Relaxed structures from a DFT study of cyclo[CCHCHCHCH] adsorbed on Si-terminated ZrSi2(021) (axes c < a < b)

They can include metastable forms and reference structures, such as a clean host or a free molecule. Learned potentials proposed many of the starting structures, and made any amorphous part.

A slab (C5H4Si36Zr18), relaxed in rev-vdW-DF2 with the first 30 atoms held:
63
Lattice="9.9472 0 0 -3.7619 9.2084 0 0 0 25" pbc="T T F"
Si 2.498 0.55 6
Si 4.559 3.619 6
Si 6.621 6.689 6
Si 7.399 1.712 6.352
Si -0.487 4.781 6.352
Si 1.575 7.851 6.352
Zr 9.669 0.187 7.045
Zr 1.783 3.256 7.045
Zr 3.845 6.326 7.045
Zr 4.782 1.242 7.301
Zr 6.844 4.311 7.301
Zr -1.041 7.381 7.301
Si -0.833 2.787 7.994
Si 1.229 5.856 7.994
Si 3.291 8.926 7.994
Si 2.007 0.879 8.345
Si 4.068 3.949 8.345
Si 6.13 7.018 8.345
Si 5.917 2.707 9.291
Si -1.969 5.777 9.291
Si 0.093 8.846 9.291
Si 8.756 0.8 9.642
Si 0.871 3.869 9.642
Si 2.932 6.939 9.642
Zr 3.141 2.345 10.335
Zr 5.202 5.414 10.335
Zr -2.683 8.484 10.335
Zr 6.14 0.33 10.591
Zr 8.202 3.4 10.591
Zr 0.316 6.469 10.591
Si 0.507 1.887 11.284
Si 2.579 4.957 11.275
Si 4.634 8.017 11.275
Si 5.434 3.043 11.636
Si -2.463 6.097 11.636
Si -0.383 9.166 11.626
Si 7.317 1.841 12.609
Si -0.637 4.809 12.609
Si 1.437 7.944 12.579
Si 2.241 2.926 13.042
Si 4.324 6.005 12.968
Si -3.561 9.097 13.042
Zr 4.605 1.395 13.578
Zr 6.652 4.441 13.613
Zr -1.25 7.488 13.578
Zr 1.681 5.564 13.853
Zr 3.732 8.618 13.853
Si 2.071 0.836 14.439
Zr -0.329 2.45 14.538
Si 3.934 4.083 14.472
Si 5.955 7.093 14.473
Si 6.938 1.955 14.912
Si -0.886 5.117 14.912
Si 1.193 8.108 14.918
C 1.237 1.395 16.005
H 2.088 3.457 16.286
H 5.826 9.045 16.288
C -0.023 0.861 16.44
C 1.264 2.763 16.439
C -0.748 1.884 17.096
C 0.045 3.056 17.096
H 8.223 1.78 17.564
H -0.221 4.001 17.563

A slab (C5H4Si36Zr18), relaxed in rev-vdW-DF2 with the first 30 atoms held:
63
Lattice="9.9472 0 0 -3.7619 9.2084 0 0 0 25" pbc="T T F"
Si 2.498 0.55 6
Si 4.559 3.619 6
Si 6.621 6.689 6
Si 7.399 1.712 6.352
Si -0.487 4.781 6.352
Si 1.575 7.851 6.352
Zr 9.669 0.187 7.045
Zr 1.783 3.256 7.045
Zr 3.845 6.326 7.045
Zr 4.782 1.242 7.301
Zr 6.844 4.311 7.301
Zr -1.041 7.381 7.301
Si -0.833 2.787 7.994
Si 1.229 5.856 7.994
Si 3.291 8.926 7.994
Si 2.007 0.879 8.345
Si 4.068 3.949 8.345
Si 6.13 7.018 8.345
Si 5.917 2.707 9.291
Si -1.969 5.777 9.291
Si 0.093 8.846 9.291
Si 8.756 0.8 9.642
Si 0.871 3.869 9.642
Si 2.932 6.939 9.642
Zr 3.141 2.345 10.335
Zr 5.202 5.414 10.335
Zr -2.683 8.484 10.335
Zr 6.14 0.33 10.591
Zr 8.202 3.4 10.591
Zr 0.316 6.469 10.591
Si 0.51 1.877 11.274
Si 2.569 4.956 11.283
Si 4.64 8.027 11.274
Si 5.44 3.028 11.626
Si -2.453 6.113 11.636
Si -0.402 9.167 11.636
Si 7.259 1.805 12.579
Si -0.569 4.91 12.607
Si 1.424 7.879 12.607
Si 2.262 2.957 13.042
Si 4.302 5.995 13.042
Si -3.563 9.075 12.968
Zr 4.572 1.349 13.577
Zr 6.665 4.465 13.578
Zr -1.235 7.511 13.612
Zr -0.392 2.479 13.852
Zr 3.742 8.633 13.852
Si 4.133 3.904 14.439
Si 1.831 0.954 14.472
Zr 1.729 5.521 14.53
Si 5.994 7.152 14.472
Si 7.016 1.97 14.917
Si -0.95 5.026 14.909
Si 1.174 8.188 14.91
C 3.292 4.466 16
H 1.693 2.91 16.279
H 4.142 6.529 16.281
C 2.031 3.933 16.432
C 3.317 5.835 16.434
C 1.303 4.957 17.084
C 2.096 6.128 17.085
H 0.326 4.852 17.549
H 1.83 7.075 17.55

A slab (C5H4Si36Zr18), relaxed in rev-vdW-DF2 with the first 30 atoms held:
63
Lattice="9.9472 0 0 -3.7619 9.2084 0 0 0 25" pbc="T T F"
Si 2.498 0.55 6
Si 4.559 3.619 6
Si 6.621 6.689 6
Si 7.399 1.712 6.352
Si -0.487 4.781 6.352
Si 1.575 7.851 6.352
Zr 9.669 0.187 7.045
Zr 1.783 3.256 7.045
Zr 3.845 6.326 7.045
Zr 4.782 1.242 7.301
Zr 6.844 4.311 7.301
Zr -1.041 7.381 7.301
Si -0.833 2.787 7.994
Si 1.229 5.856 7.994
Si 3.291 8.926 7.994
Si 2.007 0.879 8.345
Si 4.068 3.949 8.345
Si 6.13 7.018 8.345
Si 5.917 2.707 9.291
Si -1.969 5.777 9.291
Si 0.093 8.846 9.291
Si 8.756 0.8 9.642
Si 0.871 3.869 9.642
Si 2.932 6.939 9.642
Zr 3.141 2.345 10.335
Zr 5.202 5.414 10.335
Zr -2.683 8.484 10.335
Zr 6.14 0.33 10.591
Zr 8.202 3.4 10.591
Zr 0.316 6.469 10.591
Si 0.515 1.882 11.288
Si 2.57 4.958 11.257
Si 4.644 8.049 11.284
Si 5.421 3.035 11.649
Si -2.475 6.131 11.663
Si -0.413 9.194 11.662
Si 7.228 1.831 12.598
Si -0.65 4.896 12.579
Si 1.398 7.968 12.587
Si 2.228 2.928 12.908
Si 4.353 6.083 13.026
Si -3.638 9.055 12.958
Zr 6.639 4.474 13.643
Zr 4.567 1.383 13.686
Zr -1.284 7.558 13.664
Zr -0.394 2.498 13.847
Zr 1.667 5.546 13.788
Zr 3.712 8.644 13.879
Si 3.952 4.027 14.293
Si 1.93 1.15 14.636
Si 5.965 7.208 14.575
Si 7.031 1.984 14.941
Si -0.85 5.032 14.912
Si 1.195 8.033 14.921
C 3.103 2.128 15.815
C 3.069 3.638 16.033
H 2.069 4.1 16.141
C 4.108 1.662 16.674
H 4.359 0.612 16.818
C 4.053 3.91 17.091
C 4.676 2.741 17.436
H 4.258 4.904 17.488
H 5.487 2.635 18.155

A slab (C5H4Si36Zr18), relaxed in rev-vdW-DF2 with the first 30 atoms held:
63
Lattice="9.9472 0 0 -3.7619 9.2084 0 0 0 25" pbc="T T F"
Si 2.498 0.55 6
Si 4.559 3.619 6
Si 6.621 6.689 6
Si 7.399 1.712 6.352
Si -0.487 4.781 6.352
Si 1.575 7.851 6.352
Zr 9.669 0.187 7.045
Zr 1.783 3.256 7.045
Zr 3.845 6.326 7.045
Zr 4.782 1.242 7.301
Zr 6.844 4.311 7.301
Zr -1.041 7.381 7.301
Si -0.833 2.787 7.994
Si 1.229 5.856 7.994
Si 3.291 8.926 7.994
Si 2.007 0.879 8.345
Si 4.068 3.949 8.345
Si 6.13 7.018 8.345
Si 5.917 2.707 9.291
Si -1.969 5.777 9.291
Si 0.093 8.846 9.291
Si 8.756 0.8 9.642
Si 0.871 3.869 9.642
Si 2.932 6.939 9.642
Zr 3.141 2.345 10.335
Zr 5.202 5.414 10.335
Zr -2.683 8.484 10.335
Zr 6.14 0.33 10.591
Zr 8.202 3.4 10.591
Zr 0.316 6.469 10.591
Si 0.514 1.889 11.279
Si 2.577 4.951 11.265
Si 4.631 8.018 11.28
Si 5.417 3.043 11.678
Si -2.484 6.12 11.656
Si -0.419 9.193 11.656
Si 7.255 1.808 12.622
Si -0.659 4.888 12.59
Si 1.412 7.971 12.59
Si 2.259 2.975 12.99
Si 4.286 5.994 12.99
Si -3.582 9.088 12.96
Zr -1.264 7.531 13.613
Zr 4.544 1.383 13.654
Zr 6.624 4.479 13.654
Zr -0.374 2.468 13.883
Zr 1.654 5.571 13.861
Zr 3.761 8.623 13.886
Si 1.88 0.981 14.388
Si 5.989 7.098 14.391
Si 3.854 4.093 14.549
Si -0.865 5.055 14.922
Si 1.182 8.099 14.924
Si 6.829 2.095 15.033
C 8.222 1.163 15.873
C -0.467 1.707 16.342
H -0.238 2.781 16.38
H 3.542 8.38 16.399
C 4.445 9.004 16.351
C 0.196 0.725 17.127
C 5.61 8.777 17.133
H 1.144 0.873 17.64
H 5.843 7.849 17.652

A slab (C5H4Si36Zr18), relaxed in rev-vdW-DF2 with the first 30 atoms held:
63
Lattice="9.9472 0 0 -3.7619 9.2084 0 0 0 25" pbc="T T F"
Si 2.498 0.55 6
Si 4.559 3.619 6
Si 6.621 6.689 6
Si 7.399 1.712 6.352
Si -0.487 4.781 6.352
Si 1.575 7.851 6.352
Zr 9.669 0.187 7.045
Zr 1.783 3.256 7.045
Zr 3.845 6.326 7.045
Zr 4.782 1.242 7.301
Zr 6.844 4.311 7.301
Zr -1.041 7.381 7.301
Si -0.833 2.787 7.994
Si 1.229 5.856 7.994
Si 3.291 8.926 7.994
Si 2.007 0.879 8.345
Si 4.068 3.949 8.345
Si 6.13 7.018 8.345
Si 5.917 2.707 9.291
Si -1.969 5.777 9.291
Si 0.093 8.846 9.291
Si 8.756 0.8 9.642
Si 0.871 3.869 9.642
Si 2.932 6.939 9.642
Zr 3.141 2.345 10.335
Zr 5.202 5.414 10.335
Zr -2.683 8.484 10.335
Zr 6.14 0.33 10.591
Zr 8.202 3.4 10.591
Zr 0.316 6.469 10.591
Si 2.565 4.937 11.244
Si 4.647 8.036 11.244
Si 0.51 1.884 11.291
Si 5.402 3.036 11.643
Si -2.468 6.128 11.643
Si -0.422 9.192 11.696
Si 7.226 1.844 12.579
Si -0.674 4.891 12.579
Si 1.402 7.966 12.606
Si 4.316 6.009 12.895
Si 2.245 2.922 13.07
Si -3.557 9.097 13.07
Zr 6.671 4.427 13.539
Zr 4.566 1.399 13.686
Zr -1.27 7.522 13.686
Zr 1.654 5.569 13.757
Zr 3.717 8.639 13.757
Zr -0.404 2.499 13.863
Si 4.038 4.138 14.463
Si 5.942 6.974 14.464
Si 1.803 1.016 14.59
Si 7.01 1.977 14.916
Si -0.883 5.041 14.916
Si 1.129 8.15 15.066
C 2.632 7.141 15.72
C 2.684 5.705 15.916
C 3.985 7.634 15.912
C 4.09 5.223 16.139
C 4.958 6.512 16.14
H 1.825 5.145 16.307
H 4.179 8.64 16.31
H 4.255 4.591 17.023
H 5.605 6.597 17.025
